Relaxed surfaces of SrTmFeCuO5 (P4mm)

Miller indices refer to the conventional cell with roughly a = 3.8 Å, c = 7.5 Å. A slab's termination, or an adsorbate's site, needn't be the most stable one. Unless it was free, the lattice is the bulk crystal's, which may come from another functional.

A (102) slab (8 Cu, 8 Fe, 40 O, 8 Sr and 8 Tm atoms), relaxed in r2SCAN+U with the first 30 atoms held:
72
Lattice="7.5786 0 0 3.7893 10.7795 0 0 0 25.8007" pbc="T T F"
Sr 3.789 2.717 11.398
Sr 7.579 2.717 11.398
O 3.789 10.767 11.364
O 7.579 10.767 11.364
Cu 1.895 0.095 11.469
Cu 5.684 0.095 11.469
Fe 5.684 5.716 11.698
Fe 9.473 5.716 11.698
Tm 3.789 8.387 11.675
Tm 7.579 8.387 11.675
O 3.789 6.129 12.107
O 7.579 6.129 12.107
O 5.684 9.435 12.711
O 9.473 9.435 12.711
O 1.895 1.733 13.089
O 5.684 1.733 13.089
O 1.895 4.797 13.454
O 5.684 4.797 13.454
Sr 3.789 0.053 14.092
Sr 7.579 0.053 14.092
O 3.789 8.103 14.059
O 7.579 8.103 14.059
Cu 5.684 8.21 14.164
Cu 9.473 8.21 14.164
Fe 1.895 3.051 14.393
Fe 5.684 3.051 14.393
Tm 3.789 5.723 14.37
Tm 7.579 5.723 14.37
O 3.789 3.465 14.802
O 7.579 3.465 14.802
O 5.684 6.698 8.083
O 9.473 6.698 8.083
O 5.684 10.184 8.258
O 9.473 10.184 8.258
O 3.789 2.607 8.528
O 7.579 2.607 8.528
Cu 1.895 2.633 8.72
Cu 5.684 2.633 8.72
Sr 3.789 5.457 8.768
Sr 7.579 5.457 8.768
Fe 5.684 8.311 8.93
Fe 9.473 8.311 8.93
Tm 3.789 0.136 9.006
Tm 7.579 0.136 9.006
O 3.789 8.723 9.476
O 7.579 8.723 9.476
O 1.895 1.418 10.165
O 5.684 1.418 10.165
O 1.895 4.371 10.419
O 5.684 4.371 10.419
O 5.684 7.488 10.879
O 9.473 7.488 10.879
O 5.684 6.782 15.491
O 9.473 6.782 15.491
O 1.895 1.79 15.879
O 5.684 1.791 15.879
O 5.684 9.652 16.271
O 9.473 9.652 16.271
Sr 3.789 8.101 16.649
Sr 7.579 8.101 16.649
O 3.789 5.478 16.75
O 7.579 5.478 16.75
Cu 1.895 5.387 16.869
Cu 5.684 5.387 16.869
Tm 3.789 3.05 17.02
Tm 7.579 3.05 17.02
Fe 1.895 0.486 17.193
Fe 5.684 0.486 17.193
O 3.789 0.838 17.714
O 7.579 0.838 17.714
O 1.895 3.739 17.796
O 5.684 3.739 17.796

A (110) slab (8 Cu, 8 Fe, 40 O, 8 Sr and 8 Tm atoms), relaxed in r2SCAN+U with the first 28 atoms held:
72
Lattice="5.3589 0 0 0 15.3312 0 0 0 26.1178" pbc="T T F"
O 0 0.391 11.719
Fe 0 2.245 11.719
Tm 2.679 4.128 11.719
Cu 0 5.752 11.719
Sr 2.679 7.567 11.719
O 0 8.057 11.719
Fe 0 9.91 11.719
Tm 2.679 11.794 11.719
Cu 0 13.418 11.719
Sr 2.679 15.232 11.719
O 1.34 2.826 13.059
O 4.019 2.826 13.059
O 1.34 5.602 13.059
O 4.019 5.602 13.059
O 1.34 10.492 13.059
O 4.019 10.492 13.059
O 1.34 13.268 13.059
O 4.019 13.268 13.059
O 2.679 0.391 14.399
Fe 2.679 2.245 14.399
Tm 0 4.128 14.399
Cu 2.679 5.752 14.399
Sr 0 7.567 14.399
O 2.679 8.057 14.399
Fe 2.679 9.91 14.399
Tm 0 11.794 14.399
Cu 2.679 13.418 14.399
Sr 0 15.232 14.399
O 1.334 2.355 7.883
O 4.025 2.355 7.883
O 1.334 5.437 7.899
O 4.025 5.437 7.899
Tm 0 3.943 8.712
Sr 0 7.197 8.84
Sr 0 0.623 8.973
Fe 2.679 2.281 8.989
Cu 2.679 13.872 9.04
Cu 2.679 5.58 9.054
O 2.679 7.936 9.099
O 2.679 0.363 9.278
Tm 0 11.956 9.329
Fe 2.679 9.664 9.399
O 1.287 10.552 10.302
O 4.072 10.552 10.302
O 1.346 13.188 10.325
O 4.013 13.188 10.325
O 1.367 2.757 10.396
O 3.992 2.757 10.396
O 1.397 5.59 10.462
O 3.961 5.59 10.462
O 1.313 10.422 15.721
O 4.046 10.422 15.721
O 1.282 13.256 15.656
O 4.077 13.256 15.656
O 1.392 2.887 15.815
O 3.967 2.887 15.815
O 1.333 5.523 15.793
O 4.026 5.523 15.793
Fe 0 1.999 16.719
Tm 2.679 4.291 16.788
O 0 8.028 16.84
O 0 0.271 17.018
Cu 0 6.206 17.078
Sr 2.679 8.289 17.145
Fe 0 9.946 17.129
Cu 0 13.245 17.064
Sr 2.679 14.862 17.278
Tm 2.679 11.609 17.406
O 1.345 10.021 18.234
O 4.014 10.021 18.234
O 1.345 13.102 18.219
O 4.014 13.102 18.219

A (101) slab (8 Cu, 8 Fe, 40 O, 8 Sr and 8 Tm atoms), relaxed in r2SCAN+U with the first 26 atoms held:
72
Lattice="7.5786 0 0 0 8.5511 0 0 0 28.9878" pbc="T T F"
Cu 1.895 2.638 11.991
Cu 5.684 2.638 11.991
O 1.895 7.726 12.393
O 5.684 7.726 12.393
Tm 0 0.342 12.97
Tm 3.789 0.342 12.97
O 1.895 4.704 13.013
O 5.684 4.704 13.013
O 1.895 1.664 13.623
O 5.684 1.664 13.623
Fe 1.895 6.365 13.834
Fe 5.684 6.365 13.834
O 0 6.887 14.092
O 3.789 6.887 14.092
Sr 0 3.425 14.494
Sr 3.789 3.425 14.494
O 0 0.824 15.322
O 3.789 0.824 15.322
Cu 1.895 0.959 15.388
Cu 5.684 0.959 15.388
O 1.895 6.047 15.79
O 5.684 6.047 15.79
O 1.895 3.024 16.409
O 5.684 3.024 16.409
Tm 0 7.214 16.367
Tm 3.789 7.214 16.367
O 0 4.417 8.201
Sr 0 6.925 8.232
O 3.789 3.913 8.553
Cu 1.888 4.263 8.558
Cu 5.69 4.263 8.558
O 1.86 0.9 9.019
O 5.719 0.9 9.019
Tm 3.79 1.919 9.562
Tm 0 1.968 9.699
O 1.759 6.33 9.714
O 5.82 6.33 9.714
O 1.743 3.414 10.267
O 5.836 3.414 10.266
Fe 1.931 8.047 10.419
Fe 5.647 8.047 10.42
O 0 8.528 10.68
O 3.789 8.498 10.722
Sr 3.789 5.158 10.925
Sr 0 5.131 11.213
O 3.789 2.467 11.785
O 0 2.428 11.954
O 1.881 8.527 17.04
O 5.697 8.527 17.04
Fe 1.874 4.685 17.208
Fe 5.705 4.685 17.208
O 0 5.24 17.51
O 3.789 5.208 17.48
Sr 3.789 1.781 17.848
Sr 0 1.67 18.066
O 0 7.665 18.692
O 3.789 7.726 18.688
Cu 1.883 7.78 18.837
Cu 5.696 7.78 18.837
O 1.869 4.339 19.118
O 5.71 4.339 19.118
Tm 3.789 5.522 19.692
O 2.08 1.491 19.792
O 5.498 1.491 19.792
Tm 0 5.677 19.774
O 2.02 6.712 20.443
O 5.558 6.712 20.443
Fe 1.887 3.147 20.561
Fe 5.692 3.147 20.561
Sr 3.789 0.099 20.968
O 0 3.625 20.97
O 3.79 3.633 21.017

A (103) slab (10 Cu, 10 Fe, 50 O, 10 Sr and 10 Tm atoms, net moment 0.7 μB), relaxed in r2SCAN+U with the first 28 atoms held:
90
Lattice="7.5786 0 0 0 13.711 0 0 0 26.176" pbc="T T F"
Cu 1.895 12.215 11.185
Cu 5.684 12.215 11.185
Sr 0 1.089 11.63
Sr 3.789 1.089 11.63
O 1.895 5.866 11.937
O 5.684 5.866 11.937
O 1.895 10.56 12.12
O 5.684 10.56 12.12
Fe 1.895 3.97 12.514
Fe 5.684 3.97 12.514
O 0 4.295 12.996
O 3.789 4.295 12.996
Tm 0 6.594 13.017
Tm 3.789 6.594 13.017
O 1.895 13.503 13.096
O 5.684 13.503 13.096
O 0 8.989 13.18
O 3.789 8.989 13.18
Cu 1.895 9.073 13.304
Cu 5.684 9.073 13.304
Sr 0 11.658 13.749
Sr 3.789 11.658 13.749
O 1.895 2.724 14.056
O 5.684 2.724 14.056
O 1.895 7.418 14.239
O 5.684 7.418 14.239
Fe 1.895 0.828 14.633
Fe 5.684 0.828 14.633
O 1.895 12.157 7.914
O 5.684 12.156 7.914
Fe 1.895 10.458 8.561
Fe 5.684 10.458 8.561
O 0 10.549 8.743
O 3.79 10.549 8.743
O 0 1.523 8.78
O 3.789 1.523 8.78
Tm 0 12.888 8.854
Tm 3.789 12.888 8.854
Cu 1.895 1.601 8.952
Cu 5.684 1.601 8.953
O 1.895 5.609 9.1
O 5.684 5.608 9.1
Sr 0 4.227 9.589
Sr 3.789 4.227 9.589
O 1.895 9.032 9.776
O 5.684 9.033 9.776
O 1.895 0.046 10.119
O 5.684 0.046 10.119
Fe 1.895 6.985 10.268
Fe 5.684 6.985 10.268
O 0 7.412 10.86
O 3.789 7.412 10.86
Tm 0 9.624 10.882
Tm 3.789 9.624 10.882
O 1.895 2.901 10.987
O 5.684 2.9 10.987
O 0 12.14 11.006
O 3.789 12.14 11.006
Tm 3.795 3.452 15.134
Tm 7.573 3.452 15.134
O 3.791 1.162 15.166
O 7.577 1.162 15.166
O 0.004 5.8 15.271
O 3.786 5.8 15.271
O 1.895 10.256 15.433
O 5.684 10.253 15.438
Cu 5.684 5.946 15.458
Cu 1.895 5.958 15.466
Sr 3.794 8.489 15.948
Sr 7.574 8.489 15.948
O 1.895 13.134 15.944
O 5.684 13.126 15.933
O 5.684 4.23 16.435
O 1.895 4.236 16.452
Fe 1.895 11.492 16.805
Fe 5.684 11.492 16.808
Tm 3.796 0.342 17.249
Tm 7.572 0.342 17.249
O 1.895 7.083 17.314
O 5.684 7.093 17.315
O 0.023 2.755 17.42
O 3.767 2.755 17.42
O 0.001 11.717 17.402
O 3.788 11.717 17.402
Cu 1.895 2.685 17.523
Cu 5.684 2.673 17.553
Sr 3.794 5.597 17.774
Sr 7.574 5.597 17.774
O 5.684 0.912 18.178
O 1.895 0.954 18.173

A (103) slab (10 Cu, 10 Fe, 50 O, 10 Sr and 10 Tm atoms, net moment 0.8 μB), relaxed in r2SCAN+U with the first 28 atoms held:
90
Lattice="7.5786 0 0 0 13.711 0 0 0 26.176" pbc="T T F"
Cu 1.895 12.215 11.185
Cu 5.684 12.215 11.185
Sr 0 1.089 11.63
Sr 3.789 1.089 11.63
O 1.895 5.866 11.937
O 5.684 5.866 11.937
O 1.895 10.56 12.12
O 5.684 10.56 12.12
Fe 1.895 3.97 12.514
Fe 5.684 3.97 12.514
O 0 4.295 12.996
O 3.789 4.295 12.996
Tm 0 6.594 13.017
Tm 3.789 6.594 13.017
O 1.895 13.503 13.096
O 5.684 13.503 13.096
O 0 8.989 13.18
O 3.789 8.989 13.18
Cu 1.895 9.073 13.304
Cu 5.684 9.073 13.304
Sr 0 11.658 13.749
Sr 3.789 11.658 13.749
O 1.895 2.724 14.056
O 5.684 2.724 14.056
O 1.895 7.418 14.239
O 5.684 7.418 14.239
Fe 1.895 0.828 14.633
Fe 5.684 0.828 14.633
O 5.684 12.185 7.917
O 1.895 12.261 7.897
Fe 1.895 10.419 8.448
Fe 5.684 10.479 8.571
O 0 1.556 8.811
O 3.79 1.556 8.811
O 3.853 10.567 8.757
O 7.515 10.567 8.757
Tm 0.02 12.862 8.832
Tm 3.769 12.862 8.832
Cu 1.895 1.601 9.006
Cu 5.684 1.602 9.013
O 1.895 5.627 9.094
O 5.684 5.624 9.092
Sr 0.002 4.277 9.613
Sr 3.787 4.277 9.613
O 1.895 8.987 9.802
O 5.684 9.025 9.772
O 1.895 0.073 10.158
O 5.684 0.069 10.15
Fe 1.895 7.01 10.265
Fe 5.684 7.002 10.263
Tm 0.011 9.621 10.847
Tm 3.779 9.621 10.847
O 3.802 7.401 10.873
O 7.566 7.401 10.873
O 1.895 2.91 10.982
O 5.684 2.909 10.983
O 0.003 12.145 11.02
O 3.786 12.145 11.02
Tm 0 3.453 15.127
Tm 3.789 3.453 15.127
O 0 1.164 15.168
O 3.789 1.164 15.168
O 0 5.799 15.28
O 3.789 5.799 15.28
Cu 1.895 5.959 15.469
Cu 5.684 5.959 15.469
O 1.895 10.253 15.456
O 5.684 10.253 15.458
Sr 0 8.494 15.945
Sr 3.789 8.494 15.945
O 1.895 13.135 15.948
O 5.684 13.135 15.948
O 1.895 4.229 16.447
O 5.684 4.229 16.447
Fe 1.895 11.497 16.818
Fe 5.684 11.497 16.819
Tm 0 0.346 17.249
Tm 3.789 0.346 17.249
O 1.895 7.083 17.318
O 5.684 7.083 17.318
O 0 2.755 17.423
O 3.789 2.755 17.423
O 0 11.729 17.417
O 3.789 11.729 17.417
Cu 1.895 2.684 17.53
Cu 5.684 2.684 17.53
Sr 0 5.596 17.779
Sr 3.789 5.596 17.779
O 1.895 0.949 18.177
O 5.684 0.949 18.177
